Relaxed structures from a DFT study of an O vacancy in a stack of amorphous Al2O3 between Ru(0001) electrodes

They can include metastable forms and reference structures, such as a clean host or a free molecule. Learned potentials proposed many of the starting structures, and made any amorphous part.

A periodic cell (Al56O83Ru75), relaxed in r2SCAN:
214
Lattice="9.7515 0 0 0.3751 9.7442 0 0.039 -0.5959 27.3026" pbc="T T T"
Ru 3.301 0.432 0.023
Ru 5.94 1.036 0.043
Ru 8.548 1.707 0.01
Ru 1.401 2.381 0.027
Ru 3.989 2.971 0.011
Ru 2.122 4.998 0.046
Ru 0.304 6.854 0.042
Ru 5.491 8.22 -0.001
Ru 8.195 8.912 0.018
Ru 4.786 -0.036 2.049
Ru 8.162 3.224 2.038
Ru 6.296 5.174 2.028
Ru 4.406 7.102 2.045
Ru 7.044 7.755 2.028
Ru 2.533 9.067 2.036
Ru 7.417 0.623 2.087
Ru 0.29 1.254 2.056
Ru 2.917 1.924 2.102
Ru 5.535 2.588 2.072
Ru 1.009 3.86 2.118
Ru 3.661 4.505 2.075
Ru 8.922 5.818 2.098
Ru 1.81 6.476 2.107
Ru 9.678 8.408 2.073
Ru 3.288 0.398 4.205
Ru 5.917 1.061 4.214
Ru 8.551 1.706 4.207
Ru 1.421 2.344 4.236
Ru 4.049 3.003 4.214
Ru 6.671 3.653 4.196
Ru 9.284 4.296 4.223
Ru 2.168 4.941 4.222
Ru 4.803 5.607 4.201
Ru 7.408 6.251 4.204
Ru 0.28 6.903 4.215
Ru 2.929 7.57 4.193
Ru 5.546 8.196 4.198
Ru 8.173 8.847 4.206
Ru 1.048 9.5 4.221
Ru 4.781 -0.035 6.319
Ru 5.563 2.562 6.342
Ru 6.289 5.153 6.329
Ru 1.777 6.475 6.327
Ru 7.408 0.63 6.353
Ru 0.284 1.265 6.381
Ru 2.916 1.907 6.397
Ru 8.176 3.214 6.373
Ru 1.026 3.861 6.385
Ru 3.663 4.522 6.354
Ru 8.921 5.809 6.362
Ru 4.416 7.102 6.359
Ru 7.035 7.745 6.378
Ru 9.669 8.405 6.368
Ru 2.532 9.069 6.378
Ru 3.295 0.376 8.441
Ru 5.863 1.008 8.401
Ru 8.547 1.639 8.431
Ru 4.046 3.026 8.39
Ru 6.641 3.645 8.397
Ru 2.193 4.969 8.419
Ru 4.788 5.629 8.401
Ru 7.428 6.254 8.42
Ru 0.286 6.889 8.437
Ru 2.88 7.501 8.398
Ru 5.513 8.199 8.43
Ru 8.182 8.821 8.403
Ru 1.072 9.482 8.416
Ru 1.444 2.333 8.458
Ru 9.309 4.331 8.463
O 4.755 -0.05 9.937
O 6.27 3.426 10.284
O 8.643 1.14 10.465
Al 2.687 4.017 10.678
Al 7.826 7.21 10.822
O 1.572 2.503 11.029
Al 9.539 2.494 11.11
O 8.93 4.194 11.107
O 7.286 8.81 11.32
Al 7.109 4.431 11.394
O 6.576 6.124 11.633
Al 5.25 -0.063 11.668
O 3.995 3.64 11.889
Al 7.889 0.491 11.972
O 1.862 5.035 11.962
Al 9.899 5.213 12.23
O 9.08 6.773 12.15
O 6.322 1.218 12.342
O 3.933 1.058 12.451
Al 2.343 1.79 12.459
O 9.137 1.944 12.763
Al 5.318 2.651 12.779
O 4.932 8.451 12.792
O 6.889 3.644 12.941
Al 5.683 6.836 13.019
O 1.622 0.343 13.177
Al 3.108 4.559 13.258
O 9.011 9.243 13.28
O 4.258 5.951 13.471
Al 3.281 -0.299 13.699
O 2.355 2.912 13.79
O 9.46 4.497 13.81
Al 8.751 7.586 13.752
Al 9.739 0.678 14.019
Al 8.158 3.222 14.198
O 7.044 7.191 14.203
O 4.832 3.194 14.429
O 2.338 5.222 14.76
O 10.041 7.011 14.859
O 3.221 8.17 14.982
O 8.514 1.633 15.079
O 3.701 0.72 15.191
Al 0.627 5.231 15.157
Al 3.626 6.377 15.219
Al 3.323 2.496 15.264
O 0.582 -0.102 15.54
O 7.345 4.013 15.63
O 5.272 5.933 15.807
Al 5.558 4.128 15.918
Al 6.637 7.299 15.99
Al 1.308 7.938 16.03
O 7.964 8.641 16.338
Al 7.739 0.692 16.448
O 1.883 2.307 16.436
Al 3.895 9.209 16.413
O 3.962 3.543 16.642
O 9.77 4.771 16.647
O 6.217 1.39 16.824
O 2.584 6.764 16.767
Al 0.89 0.977 16.901
O 5.317 8.314 16.91
Al 8.133 4.593 17.203
O 7.496 6.355 17.314
O 2.169 -0.186 17.61
O 0.499 8.049 17.625
O 9.063 1.198 17.734
Al 2.69 3.06 17.843
O 6.188 3.955 17.834
Al 8.562 7.661 18.026
Al 5.664 2.237 18.18
Al 2.995 6.213 18.363
O 4.731 6.281 18.577
Al 5.722 7.767 18.576
O 3.929 1.929 18.674
O 2.537 4.606 18.835
O 8.641 3.97 18.879
O 7.282 8.577 18.94
Al 1.566 8.661 18.926
O 1.24 2.515 19.014
Al 9.185 2.273 19.212
Al 5.626 4.937 19.204
O 6.69 1.628 19.599
O 9.129 6.778 19.567
O 2.612 7.409 19.595
O 5.007 8.781 19.82
O 10.146 9.142 20.118
Al 6.212 -0.064 20.244
Al 1.624 3.854 20.155
O 6.708 5.895 20.156
Al 3.467 1.48 20.32
O 5.033 3.775 20.31
Al 8.518 5.237 20.345
O 2.368 0.127 20.636
Al 6.266 2.797 20.948
Al 3.65 8.185 20.896
O 9.415 1.804 21.033
Al 9.019 7.952 20.976
O 2.692 2.88 21.165
O 7.758 3.783 21.201
O 0.533 4.752 21.196
O 4.922 1.038 21.279
Al 0.747 0.382 21.527
O 7.727 9.174 21.517
Al 6.526 6.256 21.909
O 8.3 6.523 21.924
O 5.053 7.305 22.011
Al 8.43 2.594 22.366
O 2.676 7.869 22.383
O 9.995 8.774 22.548
O 6.491 2.393 22.659
Al 2.616 2.79 22.903
O 1.632 1.327 23.043
Al 0.46 4.89 22.984
Al 5.043 0.973 23.069
Al 7.999 -0.3 23.248
O 6.273 5.155 23.315
Al 4.167 7.726 23.543
O 4.209 2.494 23.575
O 9.103 3.706 23.623
O 2.088 4.316 23.58
O 3.775 -0.201 23.735
O 8.636 1.309 23.667
Al 1.439 7.766 23.664
O 6.31 0.106 23.839
Al 5.679 3.518 23.892
O 0.376 6.357 23.935
Al 2.264 0.433 24.442
O 2.958 6.835 24.581
O 8.253 8.177 24.592
O 5.546 7.446 24.731
Al 8.535 2.562 24.982
Al 2.883 5.129 25.025
Al 6.108 5.795 25.03
O 1.482 8.987 24.967
O 4.655 4.678 25.074
O 6.806 3.031 25.165
Al 8.891 6.64 25.194
Al 6.64 8.783 25.195
O 2.796 1.366 25.831
Ru 7.486 5.688 27.176
Ru 1.079 8.88 27.203
Ru 6.712 3.047 27.261
Ru 9.353 3.699 27.294
Ru 4.785 4.939 27.296
Ru 2.944 6.962 27.271

A periodic cell (Al56O83Ru75), relaxed in r2SCAN:
214
Lattice="9.7515 0 0 0.3751 9.7442 0 0.039 -0.5959 27.3026" pbc="T T T"
Ru 3.319 0.398 0.008
Ru 5.921 1.026 0.04
Ru 1.402 2.357 0.02
Ru 3.986 2.947 0.005
Ru 2.118 4.977 0.03
Ru 5.479 8.198 0.011
Ru 0.282 1.233 2.041
Ru 8.155 3.2 2.019
Ru 6.3 5.159 2.004
Ru 4.397 7.077 2.047
Ru 7.05 7.725 1.987
Ru 9.669 8.381 2.021
Ru 2.527 9.051 2.028
Ru 5.16 9.685 2.045
Ru 7.421 0.591 2.05
Ru 2.913 1.904 2.098
Ru 5.53 2.569 2.063
Ru 1.004 3.835 2.108
Ru 3.654 4.485 2.068
Ru 8.916 5.806 2.05
Ru 1.777 6.457 2.054
Ru 3.279 0.377 4.193
Ru 5.92 1.041 4.198
Ru 8.542 1.682 4.187
Ru 1.417 2.319 4.222
Ru 4.043 2.978 4.2
Ru 6.665 3.632 4.18
Ru 9.273 4.28 4.205
Ru 2.161 4.923 4.203
Ru 4.802 5.581 4.186
Ru 7.407 6.231 4.177
Ru 10.021 6.88 4.189
Ru 2.914 7.542 4.173
Ru 5.547 8.171 4.183
Ru 8.169 8.825 4.18
Ru 1.038 9.472 4.201
Ru 4.778 -0.058 6.296
Ru 7.407 0.606 6.337
Ru 5.56 2.541 6.326
Ru 3.66 4.499 6.335
Ru 6.288 5.133 6.315
Ru 8.914 5.788 6.342
Ru 1.769 6.453 6.309
Ru 4.409 7.079 6.337
Ru 9.663 8.382 6.346
Ru 0.276 1.241 6.362
Ru 2.911 1.883 6.378
Ru 8.171 3.191 6.355
Ru 1.02 3.839 6.364
Ru 7.031 7.722 6.357
Ru 2.527 9.046 6.36
Ru 3.293 0.354 8.424
Ru 5.859 0.984 8.381
Ru 8.548 1.618 8.423
Ru 1.437 2.312 8.433
Ru 4.038 3.003 8.373
Ru 6.638 3.624 8.386
Ru 9.31 4.309 8.44
Ru 2.189 4.947 8.403
Ru 4.784 5.604 8.383
Ru 7.425 6.235 8.406
Ru 10.032 6.866 8.421
Ru 2.877 7.479 8.378
Ru 5.509 8.178 8.413
Ru 8.183 8.798 8.384
Ru 1.065 9.457 8.395
O 4.764 -0.062 9.927
O 6.289 3.435 10.284
O 8.662 1.144 10.477
Al 2.71 4.008 10.667
Al 7.855 7.214 10.8
O 1.586 2.512 11.06
Al 9.557 2.493 11.121
O 8.951 4.191 11.113
O 7.314 8.808 11.326
Al 7.133 4.437 11.386
Al 5.275 -0.06 11.647
O 6.617 6.133 11.644
O 4.015 3.644 11.897
Al 7.906 0.49 11.974
O 1.894 5.05 11.955
Al 9.928 5.215 12.215
O 9.112 6.777 12.152
O 6.34 1.22 12.342
O 3.949 1.061 12.456
Al 2.366 1.81 12.481
O 9.144 1.949 12.788
Al 5.347 2.662 12.776
O 4.964 8.455 12.767
O 6.916 3.649 12.939
Al 5.719 6.852 13.017
O 1.644 0.367 13.216
Al 3.13 4.583 13.248
O 9.025 9.244 13.299
O 4.313 5.943 13.484
Al 3.327 -0.287 13.688
Al 8.768 7.579 13.741
O 2.388 2.942 13.805
O 9.492 4.498 13.803
Al 9.761 0.666 14.036
Al 8.194 3.212 14.178
O 7.067 7.209 14.232
O 4.876 3.188 14.441
O 2.36 5.262 14.755
O 10.015 7.004 14.903
O 3.324 8.175 14.941
O 8.568 1.639 15.118
Al 0.651 5.226 15.148
O 3.709 0.739 15.2
Al 3.658 6.408 15.203
Al 3.357 2.508 15.264
O 0.581 -0.146 15.576
O 7.374 4.024 15.618
O 5.295 5.956 15.845
Al 5.583 4.147 15.907
Al 6.671 7.314 16.023
Al 1.205 7.907 16.136
O 1.898 2.321 16.434
O 7.972 8.657 16.425
Al 3.862 9.199 16.382
Al 7.763 0.705 16.479
O 3.983 3.569 16.641
O 9.81 4.766 16.651
O 6.259 1.44 16.848
O 2.596 6.823 16.768
Al 0.91 0.986 16.891
O 5.32 8.359 16.899
Al 8.159 4.596 17.172
O 7.55 6.354 17.364
O 2.151 -0.185 17.618
O 9.102 1.182 17.769
Al 2.702 3.094 17.83
O 6.212 4.004 17.845
O 0.475 8 17.759
Al 5.665 2.288 18.185
Al 8.534 7.668 18.158
Al 3.015 6.255 18.362
O 4.76 6.353 18.635
Al 5.652 7.891 18.566
O 3.931 1.965 18.663
O 2.556 4.644 18.829
O 8.664 3.952 18.853
O 1.264 2.552 19.018
O 7.235 8.577 19.018
Al 1.563 8.736 19.008
Al 9.23 2.258 19.232
Al 5.671 4.998 19.221
O 6.659 1.657 19.615
O 2.587 7.421 19.599
O 9.049 6.789 19.821
O 4.939 8.894 19.798
Al 1.665 3.88 20.155
O 10.084 9.134 20.187
Al 6.173 -0.005 20.28
Al 3.438 1.468 20.28
O 5.041 3.823 20.296
Al 8.526 5.116 20.267
O 6.773 5.862 20.27
O 2.282 0.145 20.525
Al 3.607 8.21 20.867
Al 6.248 2.829 20.958
O 9.433 1.813 21.052
Al 8.947 8.033 21.139
O 2.705 2.877 21.162
O 7.777 3.766 21.198
O 0.524 4.75 21.189
O 4.867 1.055 21.291
O 7.302 -0.458 21.578
Al 0.732 0.37 21.569
O 4.916 7.285 21.889
Al 6.382 6.254 21.959
Al 8.421 2.593 22.38
O 2.601 8.011 22.353
O 8.024 6.787 22.452
O 6.493 2.374 22.645
O 9.921 8.792 22.618
Al 2.643 2.735 22.895
O 1.646 1.283 23.025
Al 0.566 4.813 22.982
Al 5.04 0.955 23.07
O 6.118 5.084 23.266
Al 7.967 -0.209 23.353
Al 4.128 7.73 23.466
O 4.21 2.449 23.588
O 9.083 3.763 23.598
O 2.131 4.254 23.581
O 3.784 -0.218 23.723
O 8.663 1.37 23.709
Al 1.441 7.757 23.688
O 0.4 6.326 23.841
O 6.294 0.166 23.926
Al 5.651 3.472 23.91
Al 8.457 6.607 24.306
O 2.953 6.783 24.45
Al 2.278 0.408 24.451
O 5.598 7.416 24.483
O 8.28 8.308 24.742
Al 8.55 2.645 25.014
Al 2.871 5.117 25.041
Al 5.992 5.782 25.026
O 1.507 8.962 24.98
O 4.612 4.615 25.091
O 6.806 3.037 25.156
Al 6.539 8.761 25.218
O 2.798 1.366 25.813
Ru 7.521 5.703 27.058
Ru 8.25 8.274 27.238
Ru 1.089 8.865 27.207
Ru 8.589 1.095 27.298
Ru 6.704 3.029 27.253
Ru 9.352 3.668 27.282
Ru 4.777 4.928 27.291
Ru 0.32 6.238 27.274
Ru 2.952 6.948 27.276

A periodic cell (Al56O83Ru75), relaxed in r2SCAN:
214
Lattice="9.7515 0 0 0.3751 9.7442 0 0.039 -0.5959 27.3026" pbc="T T T"
Ru 8.481 1.639 0.039
Ru 3.912 2.904 0.025
Ru 9.253 4.24 0.029
Ru 2.07 4.966 0.037
Ru 4.703 5.493 0.004
Ru 2.832 7.486 0.034
Ru 5.451 8.165 0.021
Ru 0.978 9.44 0.039
Ru 3.222 0.363 0.052
Ru 5.895 0.979 0.067
Ru 1.338 2.311 0.059
Ru 9.957 6.8 0.053
Ru 8.109 8.826 0.066
Ru 6.243 5.119 2.048
Ru 7.356 0.571 2.121
Ru 0.224 1.221 2.107
Ru 2.858 1.868 2.128
Ru 5.473 2.536 2.087
Ru 8.106 3.17 2.066
Ru 0.956 3.814 2.143
Ru 3.597 4.454 2.08
Ru 1.747 6.415 2.123
Ru 4.348 7.05 2.073
Ru 6.982 7.691 2.08
Ru 9.621 8.344 2.112
Ru 2.497 9.009 2.108
Ru 5.102 9.66 2.079
Ru 8.855 5.754 2.175
Ru 3.239 0.354 4.243
Ru 5.864 1.014 4.241
Ru 8.493 1.658 4.242
Ru 3.999 2.954 4.235
Ru 6.616 3.597 4.224
Ru 2.117 4.891 4.244
Ru 4.747 5.553 4.222
Ru 7.349 6.199 4.249
Ru 9.98 6.851 4.249
Ru 2.875 7.513 4.231
Ru 5.488 8.146 4.227
Ru 8.115 8.799 4.238
Ru 1.371 2.298 4.269
Ru 9.235 4.239 4.259
Ru 0.995 9.452 4.259
Ru 4.735 -0.083 6.348
Ru 7.359 0.584 6.384
Ru 0.234 1.219 6.41
Ru 2.868 1.86 6.42
Ru 5.512 2.516 6.37
Ru 8.124 3.169 6.41
Ru 0.975 3.815 6.411
Ru 3.616 4.476 6.378
Ru 6.234 5.103 6.361
Ru 8.869 5.762 6.397
Ru 1.727 6.43 6.353
Ru 4.367 7.052 6.39
Ru 6.982 7.7 6.407
Ru 9.617 8.358 6.402
Ru 2.481 9.021 6.408
Ru 5.819 0.966 8.427
Ru 3.995 2.981 8.41
Ru 6.593 3.597 8.432
Ru 2.146 4.932 8.434
Ru 4.737 5.582 8.432
Ru 7.378 6.209 8.445
Ru 2.829 7.455 8.428
Ru 8.13 8.78 8.437
Ru 1.026 9.441 8.447
Ru 3.249 0.334 8.467
Ru 8.502 1.599 8.454
Ru 1.409 2.29 8.484
Ru 9.263 4.291 8.495
Ru 9.986 6.846 8.472
Ru 5.465 8.154 8.458
O 4.729 -0.082 9.957
O 6.292 3.406 10.332
O 8.669 1.148 10.477
Al 2.701 4.041 10.68
Al 7.865 7.228 10.828
O 1.59 2.52 11.015
Al 9.558 2.516 11.104
O 8.952 4.217 11.108
O 7.311 8.832 11.305
Al 7.136 4.45 11.399
O 6.608 6.145 11.628
Al 5.273 -0.044 11.67
O 4.013 3.662 11.879
Al 7.906 0.512 11.972
O 1.883 5.054 11.965
O 9.116 6.798 12.149
Al 9.925 5.234 12.238
O 6.346 1.237 12.347
O 3.962 1.085 12.438
Al 2.371 1.811 12.441
O 9.168 1.985 12.759
Al 5.346 2.68 12.761
O 4.969 8.478 12.803
O 6.917 3.674 12.952
Al 5.713 6.858 13.012
O 1.652 0.362 13.149
Al 3.136 4.576 13.253
O 9.042 9.278 13.269
O 4.275 5.982 13.445
Al 3.311 -0.264 13.69
Al 8.803 7.623 13.75
O 2.372 2.928 13.774
O 9.487 4.536 13.825
Al 9.772 0.719 13.996
Al 8.186 3.259 14.205
O 7.092 7.216 14.18
O 4.844 3.243 14.406
O 2.372 5.231 14.757
O 0.359 7.062 14.835
O 3.266 8.21 14.975
O 8.546 1.67 15.068
O 3.74 0.766 15.173
Al 0.662 5.286 15.165
Al 3.658 6.406 15.195
Al 3.343 2.538 15.252
O 0.629 -0.051 15.503
O 7.368 4.046 15.641
O 5.311 5.966 15.766
Al 5.579 4.17 15.894
Al 6.682 7.345 15.951
Al 1.388 7.996 16.006
O 8.045 8.665 16.3
Al 7.795 0.72 16.439
O 1.904 2.381 16.427
Al 3.986 9.25 16.398
O 4.001 3.578 16.63
O 9.756 4.901 16.658
O 2.624 6.779 16.727
O 6.262 1.394 16.824
Al 0.944 1.015 16.86
O 5.403 8.338 16.869
Al 8.131 4.644 17.221
O 7.468 6.434 17.346
O 2.249 -0.123 17.546
O 0.594 8.132 17.601
O 9.124 1.254 17.707
Al 2.724 3.119 17.84
O 6.213 3.981 17.846
Al 8.667 7.708 17.986
Al 5.689 2.261 18.156
Al 3.031 6.258 18.326
O 4.768 6.306 18.533
Al 5.895 7.706 18.514
O 3.966 2.007 18.673
O 2.589 4.658 18.846
O 8.669 3.994 18.872
O 7.404 8.619 18.929
Al 1.669 8.786 18.921
O 1.295 2.589 19.016
Al 9.265 2.321 19.184
Al 5.623 4.965 19.203
O 9.208 6.781 19.505
O 2.664 7.461 19.533
O 6.644 1.675 19.617
O 5.099 8.799 19.665
O 10.126 9.203 20.016
O 6.752 5.932 20.094
Al 6.23 -0.035 20.204
Al 1.685 3.91 20.182
Al 3.478 1.523 20.299
Al 8.58 5.28 20.325
O 2.335 0.173 20.398
O 5.043 3.857 20.373
Al 3.789 8.235 20.732
Al 6.319 2.892 20.93
Al 9.022 7.996 20.874
O 9.436 1.842 21.003
O 2.708 2.888 21.195
O 7.799 3.847 21.21
O 0.577 4.781 21.229
O 4.839 0.924 21.297
Al 0.764 0.391 21.427
O 7.746 9.215 21.473
O 8.345 6.551 21.848
Al 6.593 6.238 21.88
O 5.168 7.343 21.913
O 2.828 8.054 22.183
Al 8.45 2.61 22.351
O 10.039 8.758 22.404
O 6.491 2.397 22.612
Al 2.603 2.741 22.936
O 1.652 1.238 22.994
Al 0.436 4.898 23.036
Al 5.012 0.947 23.073
Al 8 -0.275 23.169
O 6.31 5.156 23.315
Al 1.588 7.677 23.3
Al 4.295 7.745 23.433
O 8.657 1.31 23.636
O 4.213 2.477 23.59
O 9.08 3.705 23.638
O 2.042 4.238 23.645
O 3.776 -0.231 23.805
O 6.31 0.108 23.819
Al 5.686 3.511 23.878
O 0.479 6.428 23.857
O 3.044 6.748 24.217
Al 2.184 0.293 24.413
O 8.327 8.253 24.511
O 5.618 7.437 24.679
O 1.377 8.748 24.774
Al 8.523 2.55 24.979
Al 2.923 5.164 24.968
Al 6.139 5.791 25.034
O 4.675 4.671 25.073
O 6.796 3.01 25.165
Al 9.715 7.48 25.237
Al 6.719 8.758 25.169
O 2.645 1.221 25.827
Ru 6.664 2.995 27.272
Ru 7.414 5.634 27.282

A periodic cell (Al56O83Ru75), relaxed in r2SCAN:
214
Lattice="9.7515 0 0 0.3751 9.7442 0 0.039 -0.5959 27.3026" pbc="T T T"
Ru 3.417 0.361 0.013
Ru 6.055 0.999 0.033
Ru 8.674 1.663 0.01
Ru 1.522 2.325 0.016
Ru 4.1 2.935 0.012
Ru 4.886 5.488 0.018
Ru 0.428 6.808 0.018
Ru 8.297 8.867 -0.002
Ru 2.219 4.957 0.059
Ru 0.404 1.212 2.05
Ru 8.28 3.173 2.04
Ru 6.417 5.13 2.044
Ru 7.163 7.71 2.029
Ru 2.653 9.022 2.035
Ru 7.53 0.586 2.078
Ru 3.026 1.882 2.096
Ru 5.647 2.543 2.059
Ru 1.128 3.812 2.124
Ru 3.768 4.461 2.086
Ru 9.024 5.779 2.067
Ru 1.922 6.439 2.11
Ru 4.527 7.066 2.066
Ru 9.791 8.37 2.052
Ru 5.28 9.667 2.051
Ru 3.397 0.365 4.205
Ru 6.026 1.024 4.211
Ru 8.659 1.666 4.205
Ru 1.533 2.302 4.238
Ru 4.154 2.963 4.215
Ru 6.781 3.611 4.197
Ru 9.39 4.263 4.215
Ru 2.277 4.903 4.224
Ru 4.91 5.567 4.198
Ru 7.521 6.216 4.2
Ru 0.385 6.863 4.204
Ru 3.037 7.531 4.194
Ru 5.658 8.161 4.19
Ru 8.285 8.813 4.199
Ru 1.155 9.461 4.219
Ru 4.884 -0.07 6.317
Ru 5.665 2.524 6.341
Ru 6.398 5.122 6.324
Ru 1.883 6.441 6.323
Ru 7.513 0.595 6.352
Ru 0.388 1.229 6.378
Ru 3.014 1.879 6.41
Ru 8.287 3.179 6.367
Ru 1.126 3.828 6.388
Ru 3.769 4.487 6.356
Ru 9.026 5.776 6.35
Ru 4.524 7.07 6.365
Ru 7.139 7.714 6.372
Ru 9.774 8.369 6.361
Ru 2.639 9.036 6.37
Ru 3.373 0.347 8.441
Ru 5.961 0.974 8.399
Ru 8.632 1.607 8.428
Ru 4.165 2.999 8.405
Ru 6.736 3.624 8.374
Ru 2.284 4.935 8.41
Ru 4.902 5.594 8.399
Ru 7.529 6.238 8.418
Ru 0.393 6.859 8.427
Ru 2.978 7.474 8.395
Ru 5.614 8.176 8.43
Ru 8.287 8.791 8.396
Ru 1.174 9.442 8.409
Ru 1.529 2.302 8.463
Ru 9.4 4.303 8.457
O 4.785 -0.056 9.929
O 6.148 3.492 10.227
O 8.589 1.154 10.473
Al 2.629 4.03 10.683
Al 7.747 7.221 10.82
O 1.516 2.517 11.03
Al 9.482 2.506 11.12
O 8.859 4.199 11.095
Al 7.027 4.449 11.364
O 7.224 8.811 11.358
O 6.496 6.141 11.632
Al 5.191 -0.053 11.682
O 3.929 3.66 11.898
Al 7.824 0.504 11.975
O 1.79 5.053 11.951
O 9.008 6.784 12.139
Al 9.826 5.225 12.22
O 6.257 1.238 12.338
O 3.864 1.073 12.445
Al 2.28 1.816 12.471
O 9.067 1.969 12.773
Al 5.247 2.667 12.79
O 4.852 8.467 12.798
O 6.814 3.657 12.905
Al 5.611 6.854 13.024
O 1.545 0.376 13.184
Al 3.026 4.591 13.256
O 8.95 9.261 13.28
O 4.183 5.971 13.473
Al 3.198 -0.279 13.697
Al 8.676 7.602 13.733
O 2.298 2.944 13.796
O 9.393 4.513 13.796
Al 9.654 0.704 14.033
Al 8.08 3.244 14.176
O 6.972 7.227 14.204
O 4.78 3.203 14.443
O 2.247 5.263 14.749
O 9.944 7.031 14.862
O 3.114 8.199 14.981
O 8.403 1.655 15.079
O 3.623 0.748 15.181
Al 0.538 5.249 15.157
Al 3.541 6.406 15.219
Al 3.265 2.528 15.275
O 0.496 -0.072 15.546
O 7.282 4.069 15.573
O 5.189 5.982 15.807
Al 5.5 4.163 15.916
Al 6.55 7.339 15.988
Al 1.22 7.962 16.019
O 1.817 2.323 16.432
O 7.828 8.715 16.389
Al 3.773 9.259 16.409
Al 7.613 0.771 16.486
O 3.882 3.602 16.647
O 9.692 4.764 16.646
O 2.506 6.785 16.771
Al 0.792 1.02 16.903
O 6.142 1.523 16.949
O 5.209 8.377 16.878
Al 8.041 4.62 17.186
O 7.432 6.392 17.291
O 2.042 -0.175 17.611
O 0.375 8.038 17.597
O 8.975 1.234 17.733
O 6.165 4.09 17.743
Al 2.618 3.074 17.844
Al 8.444 7.691 18.029
Al 5.587 2.409 18.314
Al 2.936 6.221 18.357
O 3.826 1.905 18.636
O 4.675 6.379 18.626
Al 5.564 7.925 18.552
O 8.528 4.018 18.898
O 2.506 4.615 18.857
Al 1.412 8.655 18.889
O 1.133 2.552 19.002
O 7.167 8.575 19.003
Al 9.055 2.31 19.217
Al 5.65 5.039 19.155
O 6.782 1.652 19.633
O 9.024 6.823 19.592
O 2.482 7.429 19.558
O 4.846 8.994 19.732
O 5.129 3.618 19.991
O 10.031 9.19 20.102
Al 1.584 3.838 20.16
Al 6.153 0.011 20.253
Al 3.446 1.401 20.279
O 6.651 5.861 20.273
Al 8.442 5.277 20.39
O 2.279 0.127 20.671
Al 3.531 8.196 20.81
Al 6.295 2.822 20.964
Al 8.872 8.009 20.971
O 9.389 1.865 21.051
O 2.707 2.857 21.128
O 0.528 4.784 21.202
O 4.927 1.095 21.271
O 7.752 3.822 21.269
Al 0.679 0.451 21.491
O 7.603 9.231 21.592
O 4.877 7.292 21.7
Al 6.428 6.345 22.024
O 8.228 6.594 21.986
Al 8.439 2.64 22.406
O 2.59 7.811 22.394
O 9.9 8.879 22.506
O 6.524 2.358 22.67
Al 2.667 2.744 22.87
Al 0.538 4.892 22.978
Al 5.123 0.958 23.065
O 1.653 1.306 23.058
Al 7.954 -0.208 23.317
O 5.98 5.077 23.265
Al 4.193 7.726 23.307
Al 1.248 7.907 23.504
O 3.836 -0.245 23.607
O 4.24 2.437 23.572
O 9.143 3.761 23.642
O 2.138 4.272 23.559
O 8.7 1.355 23.692
O 0.487 6.375 23.925
O 5.932 7.446 23.942
Al 5.723 3.452 23.977
O 6.346 0.218 24.059
Al 2.369 0.378 24.401
O 3.668 6.529 24.529
O 8.389 8.227 24.647
Al 5.478 5.976 24.855
O 1.675 8.841 24.913
Al 8.65 2.603 25.01
Al 2.927 4.985 25.037
Al 6.639 8.572 25.123
O 6.917 2.987 25.197
O 4.661 4.364 25.234
Al 8.953 6.625 25.181
O 2.917 1.255 25.824
Ru 7.576 5.655 27.19
Ru 1.204 8.821 27.217
Ru 6.834 3.009 27.273
Ru 9.477 3.647 27.294
Ru 3.093 6.919 27.291
Ru 5.694 7.571 27.285
